Relaxed point defects in SmRh2Ge2 (I4/mmm)

Each is one defect in a periodic cell, named by the atoms that it adds and removes. Nearby atoms may have rearranged, and its site needn't be the most stable one. Unless it was free, the lattice is the bulk crystal's, which may come from another functional.

One interstitial H atom (Ge4HRh4Sm2), relaxed in r2SCAN with the lattice free:
11
Lattice="4.1424 4.1719 0 4.1494 -4.1789 0 -6.2241 6.2684 -5.1999" pbc="T T T"
Ge 0.015 4.244 -3.967
Ge -4.169 4.25 -3.967
Rh -2.077 4.247 -2.722
Rh -0.006 6.333 -2.654
Rh -0.002 2.157 -2.645
Rh 2.069 4.243 -2.593
Ge 2.074 -1.924 -1.346
Ge 2.071 2.06 -1.346
H 2.069 4.243 -0.911
Sm 4.175 -4.124 -0.01
Sm 4.119 0.081 -0.01
